Relaxed structures from a DFT study of Ni(CH3N(CH3)CH2C(CH3)O)(dmap) adsorbed on Ni-terminated δ-Ni2Si(100) (axes b < a < c)

They can include metastable forms and reference structures, such as a clean host or a free molecule. Learned potentials proposed many of the starting structures, and made any amorphous part.

A slab (C10H23N2Ni73O2Si36), relaxed in rev-vdW-DF2 with the first 48 atoms held:
146
Lattice="13.1821 0 0 -5.6624 11.904 0 0 0 25" pbc="T T F"
Ni -0.02 1.707 6
Ni 10.021 3.691 6
Ni 6.881 5.675 6
Ni 3.74 7.659 6
Ni 0.599 9.643 6
Ni -2.542 11.627 6
Ni 4.464 1.849 6.646
Ni 1.323 3.833 6.646
Ni -1.818 5.817 6.646
Ni 8.223 7.801 6.646
Ni 5.083 9.785 6.646
Ni 1.942 11.769 6.646
Si 8.826 1.8 6.872
Si 5.686 3.784 6.872
Si 2.545 5.768 6.872
Si -0.596 7.752 6.872
Si -3.737 9.736 6.872
Si 6.305 11.72 6.872
Si 2.235 1.8 7.232
Si -0.905 3.784 7.232
Si 9.136 5.768 7.232
Si 5.995 7.752 7.232
Si 2.854 9.736 7.232
Si -0.286 11.72 7.232
Ni 11.055 1.849 7.459
Ni 7.914 3.833 7.459
Ni 4.773 5.817 7.459
Ni 1.632 7.801 7.459
Ni -1.508 9.785 7.459
Ni -4.649 11.769 7.459
Ni 6.571 1.707 8.104
Ni 3.43 3.691 8.104
Ni 0.289 5.675 8.104
Ni -2.851 7.659 8.104
Ni 7.19 9.643 8.104
Ni 4.049 11.627 8.104
Ni 3.47 0.277 8.508
Ni 0.33 2.261 8.508
Ni 10.371 4.245 8.508
Ni 7.23 6.229 8.508
Ni 4.09 8.213 8.508
Ni 0.949 10.197 8.508
Ni 12.169 0.135 9.154
Ni 9.028 2.119 9.154
Ni 5.887 4.103 9.154
Ni 2.747 6.087 9.154
Ni -0.394 8.071 9.154
Ni -3.535 10.055 9.154
Si 7.813 0.18 9.327
Si 4.651 2.175 9.327
Si 1.53 4.149 9.344
Si -1.62 6.139 9.342
Si 5.284 10.098 9.34
Si 8.428 8.122 9.373
Si 1.195 0.145 9.775
Si 11.246 2.131 9.783
Si 8.087 4.111 9.782
Si 4.952 6.095 9.788
Si 1.809 8.082 9.782
Si -1.344 10.072 9.79
Ni 5.562 0.112 9.867
Ni -0.718 4.075 9.904
Ni 9.315 6.06 9.932
Ni 6.181 8.036 9.929
Ni 3.035 10.019 9.923
Ni 2.41 2.087 9.955
Ni 10.049 0.238 10.517
Ni 0.621 6.182 10.53
Ni -2.529 8.182 10.54
Ni 7.515 10.151 10.531
Ni 6.864 2.2 10.585
Ni 3.749 4.207 10.557
Ni 10.064 3.738 11.02
Ni 6.917 5.732 11.04
Ni 3.761 7.687 11.04
Ni 0.61 9.69 11.028
Ni 0.03 1.75 11.081
Ni -2.506 11.704 11.07
Ni 4.425 1.865 11.559
Ni 1.336 3.792 11.575
Ni -1.834 5.79 11.567
Ni 8.216 7.785 11.618
Ni 5.05 9.741 11.565
Ni 1.911 11.727 11.55
Si -0.313 11.749 12.149
Si 8.768 1.706 12.175
Ni 11.025 1.824 12.218
Si -0.908 3.763 12.216
Ni 7.916 3.806 12.184
Ni 4.762 5.779 12.227
Si -0.647 7.678 12.249
Ni 1.604 7.775 12.208
Ni -1.527 9.769 12.224
Si 6.23 11.641 12.193
Ni -4.682 11.697 12.194
Si 5.664 3.704 12.253
Si 2.497 5.705 12.281
Si 9.133 5.745 12.265
Si 5.971 7.72 12.256
Si 2.836 9.71 12.259
Si 2.199 1.712 12.372
Si -3.789 9.614 12.419
Ni 3.442 3.706 12.946
Ni 0.258 5.635 12.877
Ni -2.85 7.586 12.92
Ni 7.112 9.599 12.894
Ni 4.01 11.58 12.867
Ni 6.561 1.667 12.986
Ni -2.841 11.234 13.765
O 2.56 2.193 14.048
H 0.211 0.996 14.589
H 0.661 9.275 14.594
H 7.351 10.637 14.743
O -1.189 11.592 14.821
H 0.211 3.582 14.851
H 1.953 11.563 15.027
N 6.68 1.538 15.055
H 8.805 1.643 15.088
H 7.967 3.216 15.143
C -0.11 11.14 15.24
H 4.609 1.911 15.275
C 1.844 2.208 15.304
H 1.742 4.364 15.318
C 0.912 1.008 15.44
H 5.659 3.338 15.444
C 6.737 0.133 15.51
C 7.943 2.181 15.508
C 1.082 3.507 15.52
H -0.832 9.145 15.548
C 0.119 9.687 15.473
N -4.082 11.584 15.496
H 8.502 9.551 15.599
C 8.045 10.548 15.603
C 5.554 2.272 15.684
H 2.635 2.152 16.075
H 0.319 1.144 16.369
H 0.755 9.507 16.354
H 7.46 10.688 16.534
H 6.926 0.102 16.609
H 7.997 2.168 16.614
H 0.733 3.569 16.562
H 3.196 0.311 16.736
C -3.274 11.478 16.731
H 5.582 2.143 16.785
H -2.832 10.474 16.783
H -3.917 11.634 17.619

A slab (C10H23N2Ni73O2Si36), relaxed in rev-vdW-DF2 with the first 48 atoms held:
146
Lattice="13.1821 0 0 -5.6624 11.904 0 0 0 25" pbc="T T F"
Ni -0.02 1.707 6
Ni 10.021 3.691 6
Ni 6.881 5.675 6
Ni 3.74 7.659 6
Ni 0.599 9.643 6
Ni -2.542 11.627 6
Ni 4.464 1.849 6.646
Ni 1.323 3.833 6.646
Ni -1.818 5.817 6.646
Ni 8.223 7.801 6.646
Ni 5.083 9.785 6.646
Ni 1.942 11.769 6.646
Si 8.826 1.8 6.872
Si 5.686 3.784 6.872
Si 2.545 5.768 6.872
Si -0.596 7.752 6.872
Si -3.737 9.736 6.872
Si 6.305 11.72 6.872
Si 2.235 1.8 7.232
Si -0.905 3.784 7.232
Si 9.136 5.768 7.232
Si 5.995 7.752 7.232
Si 2.854 9.736 7.232
Si -0.286 11.72 7.232
Ni 11.055 1.849 7.459
Ni 7.914 3.833 7.459
Ni 4.773 5.817 7.459
Ni 1.632 7.801 7.459
Ni -1.508 9.785 7.459
Ni -4.649 11.769 7.459
Ni 6.571 1.707 8.104
Ni 3.43 3.691 8.104
Ni 0.289 5.675 8.104
Ni -2.851 7.659 8.104
Ni 7.19 9.643 8.104
Ni 4.049 11.627 8.104
Ni 3.47 0.277 8.508
Ni 0.33 2.261 8.508
Ni 10.371 4.245 8.508
Ni 7.23 6.229 8.508
Ni 4.09 8.213 8.508
Ni 0.949 10.197 8.508
Ni 12.169 0.135 9.154
Ni 9.028 2.119 9.154
Ni 5.887 4.103 9.154
Ni 2.747 6.087 9.154
Ni -0.394 8.071 9.154
Ni -3.535 10.055 9.154
Si 7.809 0.179 9.317
Si 1.527 4.148 9.29
Si -1.629 6.143 9.339
Si 4.668 2.171 9.368
Si 8.424 8.124 9.363
Si 5.29 10.103 9.362
Si 1.192 0.14 9.791
Si 11.239 2.128 9.777
Si 8.085 4.115 9.774
Si 4.954 6.096 9.777
Si 1.805 8.086 9.777
Si -1.337 10.068 9.79
Ni 5.56 0.11 9.904
Ni 2.425 2.088 9.896
Ni -0.718 4.08 9.887
Ni 9.311 6.056 9.934
Ni 6.178 8.04 9.937
Ni 3.041 10.024 9.925
Ni 10.051 0.237 10.534
Ni -2.53 8.178 10.533
Ni 7.521 10.162 10.543
Ni 6.867 2.213 10.575
Ni 3.779 4.174 10.601
Ni 0.579 6.193 10.573
Ni 0.015 1.75 11.038
Ni 10.062 3.729 11.029
Ni 6.913 5.728 11.05
Ni 3.763 7.723 11.033
Ni 0.623 9.704 11.031
Ni -2.5 11.686 11.059
Ni 1.32 3.815 11.505
Ni 1.917 11.745 11.54
Ni 4.443 1.853 11.624
Ni -1.83 5.784 11.57
Ni 8.211 7.784 11.594
Ni 5.079 9.775 11.597
Si 2.486 5.753 12.029
Si 8.804 1.728 12.104
Si 2.199 1.801 12.196
Ni 11.059 1.816 12.228
Si -0.903 3.766 12.176
Ni 7.911 3.811 12.177
Ni 4.757 5.799 12.187
Ni 1.599 7.813 12.211
Ni -1.526 9.738 12.226
Ni -4.667 11.74 12.229
Si -0.307 11.686 12.207
Si 5.647 3.707 12.275
Si 9.136 5.755 12.265
Si -0.654 7.643 12.259
Si 5.985 7.744 12.267
Si -3.785 9.657 12.329
Si 2.853 9.733 12.257
Si 6.261 11.636 12.354
Ni -2.874 7.609 12.902
Ni 7.169 9.598 12.925
Ni 4.01 11.61 12.894
Ni 6.584 1.62 12.96
Ni 0.31 5.606 12.965
Ni 3.23 3.75 13.061
Ni 5.38 3.004 14.634
O 3.895 4.179 14.841
O 6.639 1.649 14.859
H 8.41 2.754 14.893
C 2.578 3.837 14.933
H 7.708 4.822 14.917
H -0.287 3.348 14.992
N 0.424 5.352 14.993
H 8.988 0.364 15.054
H 2.42 5.948 15.112
H -1.53 4.597 15.225
H 3.074 1.785 15.341
H 1.327 2.073 15.266
H 6.282 5.806 15.307
H -0.997 6.886 15.32
H 0.7 7.435 15.299
C 1.823 5.078 15.42
C -0.503 4.304 15.48
C 7.81 2.1 15.557
C 2.281 2.507 15.592
C 0.026 6.635 15.631
C 7.025 5.114 15.727
C 8.648 0.901 15.962
N 6.334 3.926 16.27
H 9.543 1.213 16.521
H 1.829 5.037 16.536
H 7.598 5.627 16.525
H 8.059 0.2 16.572
H -0.411 4.191 16.579
H 2.246 2.626 16.693
C 7.294 2.899 16.745
H 0.066 6.543 16.735
H 4.723 5.082 16.968
H 8.117 3.371 17.318
H 6.748 2.214 17.413
C 5.428 4.336 17.354
H 4.867 3.464 17.716
H 5.997 4.777 18.195

A slab (C10H23N2Ni73O2Si36, net moment 1.1 μB), relaxed in rev-vdW-DF2 with the first 48 atoms held:
146
Lattice="13.1821 0 0 -5.6624 11.904 0 0 0 25" pbc="T T F"
Ni -0.02 1.707 6
Ni 10.021 3.691 6
Ni 6.881 5.675 6
Ni 3.74 7.659 6
Ni 0.599 9.643 6
Ni -2.542 11.627 6
Ni 4.464 1.849 6.646
Ni 1.323 3.833 6.646
Ni -1.818 5.817 6.646
Ni 8.223 7.801 6.646
Ni 5.083 9.785 6.646
Ni 1.942 11.769 6.646
Si 8.826 1.8 6.872
Si 5.686 3.784 6.872
Si 2.545 5.768 6.872
Si -0.596 7.752 6.872
Si -3.737 9.736 6.872
Si 6.305 11.72 6.872
Si 2.235 1.8 7.232
Si -0.905 3.784 7.232
Si 9.136 5.768 7.232
Si 5.995 7.752 7.232
Si 2.854 9.736 7.232
Si -0.286 11.72 7.232
Ni 11.055 1.849 7.459
Ni 7.914 3.833 7.459
Ni 4.773 5.817 7.459
Ni 1.632 7.801 7.459
Ni -1.508 9.785 7.459
Ni -4.649 11.769 7.459
Ni 6.571 1.707 8.104
Ni 3.43 3.691 8.104
Ni 0.289 5.675 8.104
Ni -2.851 7.659 8.104
Ni 7.19 9.643 8.104
Ni 4.049 11.627 8.104
Ni 3.47 0.277 8.508
Ni 0.33 2.261 8.508
Ni 10.371 4.245 8.508
Ni 7.23 6.229 8.508
Ni 4.09 8.213 8.508
Ni 0.949 10.197 8.508
Ni 12.169 0.135 9.154
Ni 9.028 2.119 9.154
Ni 5.887 4.103 9.154
Ni 2.747 6.087 9.154
Ni -0.394 8.071 9.154
Ni -3.535 10.055 9.154
Si 7.811 0.179 9.319
Si 1.526 4.15 9.295
Si -1.628 6.142 9.331
Si 4.668 2.172 9.372
Si 8.423 8.124 9.36
Si 5.291 10.102 9.361
Si 1.192 0.14 9.79
Si 11.24 2.126 9.779
Si 8.086 4.113 9.775
Si 4.95 6.093 9.782
Si 1.806 8.085 9.776
Si -1.336 10.069 9.786
Ni 5.562 0.111 9.9
Ni 2.425 2.092 9.891
Ni -0.718 4.079 9.889
Ni 9.311 6.056 9.925
Ni 6.176 8.038 9.936
Ni 3.042 10.024 9.924
Ni 10.051 0.239 10.534
Ni -2.53 8.181 10.531
Ni 7.519 10.16 10.541
Ni 6.864 2.208 10.584
Ni 3.776 4.176 10.615
Ni 0.586 6.189 10.572
Ni 0.022 1.755 11.037
Ni 10.063 3.72 11.033
Ni 3.761 7.718 11.033
Ni 0.624 9.706 11.032
Ni 6.906 5.721 11.052
Ni -2.5 11.686 11.053
Ni 1.319 3.823 11.513
Ni 1.928 11.746 11.541
Ni 4.438 1.85 11.633
Ni -1.834 5.781 11.556
Ni 8.209 7.781 11.589
Ni 5.079 9.769 11.595
Si 8.815 1.722 12.144
Si 2.483 5.75 12.074
Si 2.203 1.798 12.184
Ni 11.068 1.81 12.232
Si 5.641 3.717 12.247
Si -0.905 3.767 12.18
Ni 7.911 3.804 12.172
Ni 4.752 5.804 12.211
Si 9.136 5.753 12.248
Si -0.659 7.649 12.229
Ni 1.597 7.812 12.207
Ni -1.528 9.743 12.226
Ni -4.667 11.738 12.223
Si -0.302 11.686 12.196
Si 5.987 7.741 12.267
Si -3.786 9.653 12.325
Si 2.854 9.73 12.255
Si 6.261 11.629 12.352
Ni -2.874 7.605 12.894
Ni 7.17 9.594 12.923
Ni 4.016 11.598 12.896
Ni 6.601 1.607 12.963
Ni 0.286 5.621 12.962
Ni 3.215 3.744 13.087
Ni 5.297 2.994 14.484
H 7.975 4.519 14.75
O 6.487 1.539 14.86
C 2.39 3.771 14.924
H 0.968 2.103 14.969
H 8.364 2.442 14.983
O 3.718 3.987 14.984
N 0.341 5.436 14.991
H 6.753 5.781 14.994
H -0.549 3.503 15.069
H 2.372 5.881 15.143
H -1.676 4.869 15.215
H 0.799 7.497 15.235
H 2.665 1.666 15.25
H -0.939 7.099 15.282
H 8.62 0.024 15.367
C 1.902 2.434 15.442
C 1.709 5.051 15.425
C -0.684 4.497 15.505
C 7.326 4.992 15.501
C 7.632 1.918 15.631
C 0.061 6.768 15.594
N 6.397 4.002 16.076
C 8.291 0.673 16.197
H 7.955 5.446 16.294
H 1.731 2.497 16.534
H 1.705 4.984 16.539
H -0.622 4.432 16.61
H 4.995 5.488 16.578
C 7.13 2.876 16.702
H 0.103 6.703 16.698
H 7.58 0.104 16.815
H 9.174 0.93 16.802
C 5.538 4.668 17.065
H 6.421 2.333 17.349
H 7.961 3.256 17.331
H 4.809 3.952 17.465
H 6.145 5.076 17.896

A slab (C10H23N2Ni73O2Si36), relaxed in rev-vdW-DF2 with the first 48 atoms held:
146
Lattice="13.1821 0 0 -5.6624 11.904 0 0 0 25" pbc="T T F"
Ni -0.02 1.707 6
Ni 10.021 3.691 6
Ni 6.881 5.675 6
Ni 3.74 7.659 6
Ni 0.599 9.643 6
Ni -2.542 11.627 6
Ni 4.464 1.849 6.646
Ni 1.323 3.833 6.646
Ni -1.818 5.817 6.646
Ni 8.223 7.801 6.646
Ni 5.083 9.785 6.646
Ni 1.942 11.769 6.646
Si 8.826 1.8 6.872
Si 5.686 3.784 6.872
Si 2.545 5.768 6.872
Si -0.596 7.752 6.872
Si -3.737 9.736 6.872
Si 6.305 11.72 6.872
Si 2.235 1.8 7.232
Si -0.905 3.784 7.232
Si 9.136 5.768 7.232
Si 5.995 7.752 7.232
Si 2.854 9.736 7.232
Si -0.286 11.72 7.232
Ni 11.055 1.849 7.459
Ni 7.914 3.833 7.459
Ni 4.773 5.817 7.459
Ni 1.632 7.801 7.459
Ni -1.508 9.785 7.459
Ni -4.649 11.769 7.459
Ni 6.571 1.707 8.104
Ni 3.43 3.691 8.104
Ni 0.289 5.675 8.104
Ni -2.851 7.659 8.104
Ni 7.19 9.643 8.104
Ni 4.049 11.627 8.104
Ni 3.47 0.277 8.508
Ni 0.33 2.261 8.508
Ni 10.371 4.245 8.508
Ni 7.23 6.229 8.508
Ni 4.09 8.213 8.508
Ni 0.949 10.197 8.508
Ni 12.169 0.135 9.154
Ni 9.028 2.119 9.154
Ni 5.887 4.103 9.154
Ni 2.747 6.087 9.154
Ni -0.394 8.071 9.154
Ni -3.535 10.055 9.154
Si 4.671 2.165 9.319
Si 1.522 4.158 9.321
Si -1.615 6.135 9.348
Si 7.821 0.192 9.405
Si 8.42 8.129 9.355
Si 5.288 10.104 9.377
Si 4.959 6.125 9.69
Si 1.191 0.157 9.787
Si 11.205 2.125 9.801
Si 8.086 4.106 9.796
Si 1.829 8.081 9.803
Si -1.325 10.058 9.789
Ni 5.562 0.097 9.92
Ni 2.431 2.11 9.902
Ni -0.726 4.069 9.912
Ni 9.313 6.059 9.905
Ni 3.038 10.019 9.941
Ni 6.172 8.041 9.952
Ni 10.074 0.177 10.53
Ni 6.85 2.212 10.508
Ni 0.602 6.197 10.521
Ni -2.534 8.166 10.55
Ni 7.514 10.158 10.533
Ni 3.809 4.293 10.645
Ni -0.02 1.753 11.045
Ni 10.056 3.78 11.03
Ni 0.666 9.732 11.038
Ni -2.527 11.658 11.045
Ni 6.737 5.667 11.081
Ni 3.828 7.547 11.129
Ni 4.426 1.808 11.539
Ni 1.318 3.793 11.536
Ni -1.824 5.791 11.586
Ni 8.208 7.743 11.573
Ni 5.036 9.742 11.618
Ni 1.959 11.813 11.638
Si 5.611 3.693 12.129
Si 2.208 1.761 12.204
Ni 10.952 1.824 12.193
Si -0.921 3.744 12.243
Ni 7.878 3.748 12.169
Si 2.535 5.685 12.185
Si 9.125 5.708 12.201
Ni 1.613 7.776 12.197
Si -3.776 9.665 12.247
Ni -1.503 9.748 12.198
Ni -4.694 11.734 12.215
Si -0.635 7.658 12.321
Si 6.01 7.729 12.271
Si 2.824 9.742 12.271
Si 6.223 11.646 12.292
Si -0.287 11.705 12.251
Ni 4.764 5.814 12.797
Ni 6.548 1.689 12.86
Ni 0.3 5.607 12.862
Ni -2.867 7.627 12.893
Ni 7.18 9.602 12.893
Ni 3.999 11.65 12.912
Ni 3.389 3.605 12.982
Si 8.868 1.935 13.211
Ni 7.348 6.12 13.527
O 5.623 5.529 14.611
H -2.875 6.9 14.648
H 9.968 4.673 14.709
O 9.118 2.423 14.822
C 4.413 6.047 14.776
H 5.092 8.105 14.847
H 7.47 3.692 14.892
H 3.32 7.92 14.872
H 1.158 3.701 14.991
N 3.281 3.736 15.001
H 1.938 2.117 15.244
H 2.366 5.615 15.18
C 4.269 7.484 15.224
H 9.02 8.077 15.208
H 4.295 1.908 15.309
H 5.342 3.359 15.302
C 3.344 5.162 15.409
N 8.504 6.023 15.375
C 9.505 7.112 15.403
C 1.99 3.185 15.49
C 8.376 3.452 15.486
C 9.242 4.729 15.534
C 4.378 2.956 15.626
H 4.274 7.525 16.331
H -3.157 7.149 16.38
H 7.135 7.244 16.417
H 9.815 4.766 16.484
H 3.478 5.208 16.516
H 6.808 5.501 16.54
C 7.599 6.255 16.523
H 1.911 3.314 16.586
H 7.366 2.003 16.725
H 4.303 3.016 16.731
C 7.984 2.903 16.853
H 8.89 2.619 17.41
H 7.421 3.634 17.451
H 8.169 6.22 17.471

A slab (C10H23N2Ni73O2Si36), relaxed in rev-vdW-DF2 with the first 48 atoms held:
146
Lattice="13.1821 0 0 -5.6624 11.904 0 0 0 25" pbc="T T F"
Ni -0.02 1.707 6
Ni 10.021 3.691 6
Ni 6.881 5.675 6
Ni 3.74 7.659 6
Ni 0.599 9.643 6
Ni -2.542 11.627 6
Ni 4.464 1.849 6.646
Ni 1.323 3.833 6.646
Ni -1.818 5.817 6.646
Ni 8.223 7.801 6.646
Ni 5.083 9.785 6.646
Ni 1.942 11.769 6.646
Si 8.826 1.8 6.872
Si 5.686 3.784 6.872
Si 2.545 5.768 6.872
Si -0.596 7.752 6.872
Si -3.737 9.736 6.872
Si 6.305 11.72 6.872
Si 2.235 1.8 7.232
Si -0.905 3.784 7.232
Si 9.136 5.768 7.232
Si 5.995 7.752 7.232
Si 2.854 9.736 7.232
Si -0.286 11.72 7.232
Ni 11.055 1.849 7.459
Ni 7.914 3.833 7.459
Ni 4.773 5.817 7.459
Ni 1.632 7.801 7.459
Ni -1.508 9.785 7.459
Ni -4.649 11.769 7.459
Ni 6.571 1.707 8.104
Ni 3.43 3.691 8.104
Ni 0.289 5.675 8.104
Ni -2.851 7.659 8.104
Ni 7.19 9.643 8.104
Ni 4.049 11.627 8.104
Ni 3.47 0.277 8.508
Ni 0.33 2.261 8.508
Ni 10.371 4.245 8.508
Ni 7.23 6.229 8.508
Ni 4.09 8.213 8.508
Ni 0.949 10.197 8.508
Ni 12.169 0.135 9.154
Ni 9.028 2.119 9.154
Ni 5.887 4.103 9.154
Ni 2.747 6.087 9.154
Ni -0.394 8.071 9.154
Ni -3.535 10.055 9.154
Si 8.427 8.114 9.321
Si 5.277 10.108 9.338
Si 7.804 0.186 9.358
Si 4.658 2.176 9.397
Si 1.522 4.146 9.356
Si -1.611 6.124 9.358
Si 1.189 0.161 9.765
Si 11.232 2.135 9.771
Si 8.097 4.111 9.791
Si 4.953 6.097 9.787
Si 1.82 8.09 9.768
Si -1.322 10.075 9.763
Ni 5.56 0.117 9.934
Ni 9.327 6.053 9.914
Ni 6.18 8.048 9.891
Ni 3.038 10.025 9.935
Ni 2.412 2.094 9.971
Ni -0.723 4.071 9.952
Ni 10.025 0.227 10.517
Ni 6.89 2.227 10.538
Ni 3.757 4.212 10.539
Ni -2.513 8.166 10.517
Ni 0.615 6.189 10.566
Ni 7.492 10.137 10.581
Ni 0.015 1.811 11.049
Ni 6.918 5.729 11.03
Ni 3.809 7.726 11.035
Ni 0.627 9.721 11.024
Ni -2.477 11.684 10.999
Ni 10.06 3.744 11.058
Ni 4.404 1.823 11.64
Ni 1.29 3.877 11.604
Ni -1.8 5.733 11.611
Ni 8.191 7.763 11.553
Ni 5.11 9.784 11.585
Ni 1.932 11.755 11.592
Ni 11.025 1.809 12.145
Si -0.631 7.707 12.106
Si -3.771 9.628 12.097
Ni -4.606 11.711 12.113
Ni 7.874 3.815 12.211
Si 2.524 5.736 12.245
Si 9.144 5.741 12.237
Ni 4.776 5.787 12.221
Si 5.986 7.742 12.202
Ni 1.656 7.836 12.154
Ni -1.525 9.774 12.202
Si 8.77 1.742 12.276
Si 2.137 1.843 12.343
Si 5.617 3.691 12.344
Si 2.882 9.753 12.273
Si -0.297 11.713 12.27
Si 6.287 11.656 12.261
Si -0.856 3.781 12.451
Ni -2.853 7.616 12.843
Ni 6.546 1.667 12.911
Ni 3.386 3.685 12.908
Ni 4.042 11.62 12.891
Ni 0.33 5.802 12.97
Ni 7.206 9.619 13.038
Ni -0.03 1.331 13.549
O -0.795 3.252 14.138
H 9.758 3.911 14.704
H -3.534 11.127 14.743
H -1.948 5.85 14.783
O 6.7 9.689 14.896
C 7.992 9.751 14.947
N 0.13 5.903 15.005
H 8.231 7.608 15.005
H -0.676 7.868 15.011
H -3.389 8.505 14.951
H 1.103 7.785 15.095
H 1.339 4.182 15.231
N 0.513 0.443 15.349
C -1.348 3.832 15.333
C -4.449 11.029 15.349
H 2.385 1.45 15.378
H 10.232 2.372 15.449
C -1.189 5.353 15.411
C 0.172 7.321 15.447
C 8.759 8.503 15.357
C 10.366 3.461 15.503
H 2.179 5.728 15.461
C 1.247 5.185 15.661
H 6.073 11.627 15.727
C 1.469 1.388 15.981
H 1.013 2.38 16.038
C 12.483 0.362 16.206
H -0.764 3.391 16.161
H 12.082 1.369 16.356
H -4.12 10.853 16.4
H 9.988 3.816 16.475
H -1.385 5.628 16.47
H 8.837 8.463 16.46
H 0.117 7.373 16.552
H 1.087 5.128 16.756
H 1.723 1.05 17.005
H 7.086 11.838 17.193
